Relaxed structures: P42/mnm TaO2(110) on C2/c ZnSiO3(100)

5 cells of TaO2(110) on 2 of ZnSiO3(100), with [1-1-2] along [010]; the film is strained by +0.9% and −4.4% in the plane and +0.9% along its normal. The learned potential PET-MAD placed the film on the substrate, for up to three pairs of terminations. DFT then relaxed up to 6 Å on each side of the interface, with the rest of the substrate held and the rest of the film rigid, and the same atoms of each slab alone.

The interface (176 O, 32 Si, 40 Ta and 32 Zn atoms), relaxed in r2SCAN+rVV10:
280
Lattice="0 9.1084 0 -10.5673 0 0 0 0 46.08" pbc="T T F"
Zn -5.395 0.915 7.112
Zn -0.111 0.915 7.112
O -9.712 2.437 7.443
O -4.429 2.437 7.443
Zn -10.529 6.565 7.444
O -7.11 6.562 7.404
Zn -5.246 6.565 7.444
O -1.827 6.562 7.404
O -7.191 0.818 7.588
O -1.907 0.818 7.588
O -9.87 8.326 7.644
O -4.587 8.326 7.644
O -6.52 4.088 7.73
O -1.237 4.088 7.73
O -9.242 5.003 7.69
O -3.958 5.003 7.69
Si -7.612 5.248 8.143
Si -2.329 5.248 8.143
Si -10.27 3.71 8.171
Si -4.987 3.71 8.171
Si -7.257 0.793 9.168
Si -1.974 0.793 9.168
Si -9.862 8.4 9.283
Si -4.579 8.4 9.283
O -5.734 0.364 9.736
O -0.45 0.364 9.736
O -8.369 8.814 9.748
O -3.085 8.814 9.748
O -10.205 3.775 9.808
O -4.922 3.775 9.808
O -7.611 5.303 9.784
O -2.328 5.303 9.784
O -10.287 6.927 9.841
O -5.004 6.927 9.841
O -7.639 2.171 9.933
O -2.355 2.171 9.933
Zn -9.217 2.385 10.941
Zn -3.933 2.385 10.941
Zn -6.568 3.555 10.944
Zn -1.284 3.555 10.944
Zn -6.591 6.663 10.913
Zn -1.308 6.663 10.913
Zn -9.2 5.464 10.982
Zn -3.916 5.464 10.982
O -5.468 2.204 12.059
O -0.184 2.204 12.059
O -8.216 3.783 12.076
O -2.933 3.783 12.076
O -5.574 5.326 12.076
O -0.291 5.326 12.076
O -8.11 6.904 12.059
O -2.826 6.904 12.059
O -7.244 0.255 12.247
O -1.96 0.255 12.247
O -9.885 8.853 12.247
O -4.602 8.853 12.247
Si -5.777 0.774 12.739
Si -0.493 0.774 12.739
Si -8.419 8.335 12.739
Si -3.135 8.335 12.739
Si -8.222 3.781 13.707
Si -2.938 3.781 13.707
Si -5.58 5.328 13.707
Si -0.296 5.328 13.707
O -6.755 4.299 14.2
O -1.471 4.299 14.2
O -9.397 4.809 14.2
O -4.113 4.809 14.2
O -5.782 0.771 14.371
O -0.499 0.771 14.371
O -8.53 2.35 14.387
O -3.247 2.35 14.387
O -5.889 6.758 14.387
O -0.605 6.758 14.387
O -8.424 8.337 14.371
O -3.14 8.337 14.371
Zn -7.449 0.946 15.49
Zn -2.165 0.946 15.49
Zn -10.091 2.155 15.49
Zn -4.807 2.155 15.49
Zn -7.449 6.954 15.49
Zn -2.165 6.954 15.49
Zn -10.091 8.162 15.49
Zn -4.807 8.162 15.49
O -9.115 0.771 16.61
O -3.831 0.771 16.61
O -6.367 2.35 16.593
O -1.083 2.35 16.593
O -9.009 6.758 16.593
O -3.725 6.758 16.593
O -6.473 8.337 16.61
O -1.19 8.337 16.61
O -8.142 4.299 16.78
O -2.859 4.299 16.78
O -5.501 4.809 16.78
O -0.217 4.809 16.78
Si -6.676 3.781 17.273
Si -1.392 3.781 17.273
Si -9.318 5.328 17.273
Si -4.034 5.328 17.273
Si -9.12 0.774 18.241
Si -3.837 0.774 18.241
Si -6.479 8.335 18.241
Si -1.195 8.335 18.241
O -7.654 0.255 18.734
O -2.37 0.255 18.734
O -10.296 8.853 18.734
O -5.012 8.853 18.734
O -9.407 2.222 18.905
O -4.2 2.192 18.933
O -6.641 3.784 18.902
O -1.423 3.849 18.918
O -4.008 5.215 18.922
O -9.334 5.335 18.902
O -6.86 6.903 18.853
O -1.49 6.893 18.945
Zn -5.79 5.53 19.833
Zn -0.37 2.475 19.981
Zn -3.132 3.494 19.98
Zn -8.365 3.67 20.019
Zn -8.379 6.762 20.027
Zn -5.695 2.454 20.146
Zn -2.981 6.609 20.106
Zn -0.405 5.585 20.151
O -4.71 6.865 20.814
O -3.66 0.152 21.024
O -1.953 2.213 20.975
O -7.381 5.258 21.013
O -7.339 2.248 21.086
O -6.3 8.964 21.113
O -10.111 3.931 21.165
O -9.885 6.882 21.186
O -0.984 8.886 21.16
O -8.965 0.173 21.306
O -4.577 3.481 21.537
Si -4.878 8.293 21.517
Si -2.239 0.737 21.554
Si -7.525 0.772 21.715
O -2.051 5.952 21.768
Si -10.171 8.315 21.894
Si -7.393 5.524 22.633
Si -9.951 3.851 22.795
O -7.687 7.032 22.984
Si -4.77 3.987 23.071
O -4.735 8.113 23.108
O -2.323 0.756 23.155
O -8.514 4.488 23.248
O -5.917 5.12 23.198
O -7.279 0.772 23.312
O -9.789 2.326 23.313
Si -2.018 5.421 23.29
O -0.668 4.559 23.496
O -10.356 8.428 23.486
O -3.356 4.551 23.672
Zn -0.537 1.034 23.892
Zn -6.536 8.188 23.884
Zn -3.003 8.234 23.921
O -5.3 2.957 24.286
Zn -8.09 2.168 24.367
O -2.025 6.555 24.587
O -1.392 1.891 25.407
O -3.527 0.112 25.476
O -5.764 7.704 25.598
O -9.876 3.824 25.691
O -7.862 5.772 25.711
Ta -5.896 2.922 26.095
O -1.669 4.511 26.62
O -5.501 4.944 26.561
Ta -1.647 6.553 26.64
O -9.811 1.3 26.692
O -3.894 2.83 26.696
O -8 8.307 26.671
O -5.823 1.056 26.8
Ta -0.591 2.851 26.83
O -10.163 6.502 26.841
Ta -6.621 6.601 26.845
O -1.284 8.598 26.763
Ta -2.661 1.251 26.914
Ta -8.945 4.799 26.948
Ta -7.809 1.244 26.998
O -3.618 6.852 27.033
Ta -4.554 8.638 26.977
O -7.599 3.363 27.136
Ta -3.577 4.824 27.17
Ta -9.912 8.47 27.157
O -1.471 2.068 28.431
O -10.033 3.922 28.363
O -7.797 5.835 28.357
O -5.829 7.637 28.371
O -3.574 0.322 28.519
O -1.501 6.617 28.777
O -7.848 1.217 28.936
O -5.648 3.003 28.971
O -3.557 4.764 29.013
O -9.909 8.514 28.994
O -1.52 0.043 30.437
O -9.999 1.864 30.448
Ta -6.742 2.111 30.439
O -7.982 3.685 30.428
Ta -10 3.879 30.429
O -5.691 5.551 30.396
Ta -7.729 5.774 30.421
O -9.774 5.932 30.402
O -3.753 7.419 30.417
Ta -5.789 7.545 30.433
Ta -0.473 7.451 30.428
Ta -3.493 0.362 30.483
O -5.546 0.503 30.477
Ta -1.449 2.124 30.454
O -3.453 2.378 30.508
Ta -4.751 3.841 30.471
O -1.399 4.208 30.457
Ta -2.495 5.869 30.452
O -7.817 7.777 30.453
Ta -8.806 0.329 30.552
O -7.816 1.2 31.994
O -5.703 3.022 31.994
O -3.589 4.843 31.994
O -1.476 6.665 31.994
O -9.93 8.487 31.994
O -3.59 0.291 32.467
O -1.476 2.113 32.467
O -9.93 3.935 32.467
O -7.817 5.756 32.467
O -5.703 7.578 32.467
Ta -2.534 1.202 33.937
Ta -0.42 3.024 33.937
Ta -8.874 4.846 33.937
Ta -6.761 6.667 33.937
Ta -4.647 8.489 33.937
Ta -7.817 1.202 34.022
Ta -5.704 3.023 34.022
Ta -3.591 4.845 34.022
Ta -1.477 6.667 34.022
Ta -9.931 8.488 34.022
O -5.8 0.971 34.099
O -9.837 1.432 34.114
O -3.687 2.793 34.099
O -7.723 3.254 34.114
O -1.573 4.615 34.099
O -5.61 5.075 34.114
O -10.027 6.436 34.099
O -3.496 6.897 34.114
O -7.913 8.258 34.099
O -1.383 8.719 34.114
O -3.596 0.299 35.502
O -1.483 2.121 35.502
O -9.937 3.943 35.502
O -7.823 5.764 35.502
O -5.71 7.586 35.502
O -7.803 1.185 36.185
O -5.689 3.006 36.185
O -3.576 4.828 36.185
O -1.462 6.65 36.185
O -9.916 8.471 36.185
Ta -3.579 0.275 37.345
Ta -1.465 2.097 37.345
Ta -9.919 3.918 37.345
Ta -7.805 5.74 37.345
Ta -5.692 7.562 37.345
Ta -8.857 0.265 37.696
Ta -6.744 2.087 37.696
Ta -4.63 3.908 37.696
Ta -2.517 5.73 37.696
Ta -0.403 7.552 37.696
O -1.637 0.1 37.818
O -10.091 1.922 37.818
O -7.978 3.743 37.818
O -5.864 5.565 37.818
O -3.751 7.387 37.818
O -5.516 0.44 37.854
O -3.403 2.261 37.854
O -1.29 4.083 37.854
O -9.743 5.905 37.854
O -7.63 7.726 37.854
O -7.817 1.198 38.984
O -5.703 3.019 38.984
O -3.59 4.841 38.984
O -1.477 6.663 38.984
O -9.93 8.484 38.984

The strained slab of P42/mnm TaO2(110) alone (80 O and 40 Ta atoms), relaxed in r2SCAN+rVV10:
120
Lattice="0 9.1084 0 -10.5673 0 0 0 0 26.88" pbc="T T F"
O -3.786 0.277 6.726
O -1.531 2.061 6.721
O -9.886 3.848 6.807
O -7.771 5.674 6.811
O -5.715 7.723 6.838
O -6.224 1.381 6.86
O -3.251 6.612 7.32
O -3.706 3.078 7.658
O -8.171 8.204 7.756
Ta -2.835 1.213 7.93
O -9.811 1.263 8.02
Ta -0.459 2.877 7.967
O -1.57 4.605 8.011
O -5.49 5.037 8.018
O -10.08 6.364 8.045
Ta -6.647 6.677 7.971
O -1.453 8.723 7.98
Ta -5.643 2.812 8.094
O -7.628 3.156 8.082
Ta -8.818 4.755 8.075
Ta -5.227 0.032 8.192
Ta -7.705 1.087 8.178
Ta -3.518 4.969 8.235
Ta -1.503 6.664 8.255
Ta -10.06 8.4 8.295
O -1.584 2.158 9.46
O -9.94 3.846 9.51
O -7.807 5.75 9.527
O -5.775 7.644 9.545
O -3.678 0.286 9.56
O -7.814 1.121 10.114
O -5.685 3.018 10.056
O -3.639 4.939 10.126
O -1.628 6.744 10.105
O -9.914 8.448 10.14
Ta -1.522 2.128 11.541
O -9.836 5.901 11.532
O -1.57 0.024 11.557
Ta -3.537 0.391 11.583
O -5.573 0.544 11.644
O -10.083 1.829 11.56
Ta -6.778 2.147 11.617
O -3.524 2.415 11.603
O -8.043 3.705 11.592
Ta -10.07 3.853 11.576
Ta -4.765 3.906 11.643
O -1.449 4.247 11.556
O -5.738 5.595 11.58
Ta -7.769 5.785 11.595
O -3.766 7.464 11.65
Ta -5.82 7.582 11.606
O -7.846 7.777 11.612
Ta -8.855 0.342 11.686
Ta -2.593 5.858 11.691
Ta -0.445 7.51 11.675
O -7.853 1.215 13.163
O -5.74 3.037 13.163
O -3.626 4.858 13.163
O -1.513 6.68 13.163
O -9.966 8.502 13.163
O -3.627 0.306 13.636
O -1.513 2.128 13.636
O -9.967 3.95 13.636
O -7.853 5.771 13.636
O -5.74 7.593 13.636
Ta -2.57 1.217 15.105
Ta -0.457 3.039 15.105
Ta -8.911 4.861 15.105
Ta -6.797 6.682 15.105
Ta -4.684 8.504 15.105
Ta -7.854 1.217 15.191
Ta -5.741 3.038 15.191
Ta -3.627 4.86 15.191
Ta -1.514 6.682 15.191
Ta -9.968 8.503 15.191
O -5.837 0.986 15.267
O -9.873 1.447 15.283
O -3.723 2.808 15.267
O -7.76 3.269 15.283
O -1.61 4.63 15.267
O -5.646 5.09 15.283
O -10.064 6.451 15.267
O -3.533 6.912 15.283
O -7.95 8.273 15.267
O -1.42 8.734 15.283
O -3.633 0.314 16.671
O -1.52 2.136 16.671
O -9.973 3.958 16.671
O -7.86 5.779 16.671
O -5.747 7.601 16.671
O -7.839 1.2 17.354
O -5.726 3.021 17.354
O -3.612 4.843 17.354
O -1.499 6.665 17.354
O -9.953 8.486 17.354
Ta -3.615 0.29 18.513
Ta -1.502 2.112 18.513
Ta -9.956 3.933 18.513
Ta -7.842 5.755 18.513
Ta -5.729 7.577 18.513
Ta -8.894 0.28 18.865
Ta -6.78 2.102 18.865
Ta -4.667 3.924 18.865
Ta -2.554 5.745 18.865
Ta -0.44 7.567 18.865
O -1.674 0.115 18.986
O -5.553 0.455 19.023
O -10.128 1.937 18.986
O -3.44 2.277 19.023
O -8.014 3.758 18.986
O -1.326 4.098 19.023
O -5.901 5.58 18.986
O -9.78 5.92 19.023
O -3.788 7.402 18.986
O -7.667 7.742 19.023
O -7.854 1.213 20.153
O -5.74 3.034 20.153
O -3.627 4.856 20.153
O -1.513 6.678 20.153
O -9.967 8.499 20.153
